Relaxed structures: Fd-3m Ge(110) on Fd-3m Si(110)

1 cell of Ge(110) on 1 of Si(110), with [1-10] along [1-10]; the film is strained by −4.0% and −4.0% in the plane and +3.1% along its normal. The learned potential PET-MAD placed the film on the substrate, for up to three pairs of terminations. DFT then relaxed up to 6 Å on each side of the interface, with the rest of the substrate held and the rest of the film rigid, and the same atoms of each slab alone.

The interface (Ge22H4Si24), relaxed in r2SCAN+rVV10:
50
Lattice="3.8403 0 0 0 5.431 0 0 0 60.48" pbc="T T F"
H 0.008 2.223 7.224
H 1.932 4.58 7.224
Si 1.927 0.02 8.44
Si 0.008 1.355 8.441
Si 0.006 2.723 10.341
Si 1.927 4.077 10.339
Si 1.922 0.004 12.254
Si 0.004 1.359 12.253
Si 0 2.716 14.168
Si 1.92 4.073 14.168
Si 1.92 0 16.088
Si 0 1.358 16.088
Si 0 2.716 18.008
Si 1.92 4.073 18.008
Si 1.92 0 19.928
Si 0 1.358 19.928
Si 0 2.716 21.848
Si 1.92 4.073 21.848
Si 1.92 0 23.768
Si 0 1.358 23.768
Si 3.837 2.712 25.69
Si 1.917 4.071 25.688
Si 3.835 1.35 27.609
Si 1.915 5.429 27.608
Si 3.834 2.721 29.515
Si 1.914 4.057 29.514
Ge 3.833 1.387 31.493
Ge 1.913 5.387 31.494
Ge 3.833 2.679 33.548
Ge 1.912 4.094 33.548
Ge 3.832 1.375 35.594
Ge 1.912 5.396 35.593
Ge 3.833 2.676 37.639
Ge 1.913 4.096 37.639
Ge 3.833 1.381 39.7
Ge 1.912 5.391 39.701
Ge 3.833 2.676 41.763
Ge 1.913 4.096 41.762
Ge 3.833 1.381 43.824
Ge 1.912 5.391 43.825
Ge 3.833 2.676 45.887
Ge 1.913 4.096 45.886
Ge 3.833 1.381 47.943
Ge 1.913 5.394 47.941
Ge 3.835 2.674 49.999
Ge 1.914 4.106 50
Ge 3.833 1.382 52.051
Ge 1.913 5.401 52.051
H 3.833 2.359 53.239
H 1.917 4.421 53.235

The strained slab of Fd-3m Ge(110) alone (Ge22H2), relaxed in r2SCAN+rVV10:
24
Lattice="3.8403 0 0 0 5.431 0 0 0 35.84" pbc="T T F"
Ge 3.823 1.71 6.827
Ge 1.902 0.456 7.655
Ge 3.829 2.644 9.204
Ge 1.908 4.112 9.303
Ge 3.829 1.397 11.322
Ge 1.909 5.401 11.377
Ge 3.831 2.672 13.41
Ge 1.911 4.093 13.409
Ge 3.831 1.377 15.471
Ge 1.911 5.387 15.472
Ge 3.831 2.672 17.534
Ge 1.911 4.093 17.533
Ge 3.831 1.377 19.595
Ge 1.911 5.387 19.596
Ge 3.831 2.672 21.657
Ge 1.911 4.093 21.657
Ge 3.831 1.378 23.714
Ge 1.911 5.39 23.712
Ge 3.833 2.67 25.77
Ge 1.913 4.102 25.771
Ge 3.831 1.378 27.822
Ge 1.911 5.398 27.822
H 3.832 2.355 29.01
H 1.916 4.418 29.006
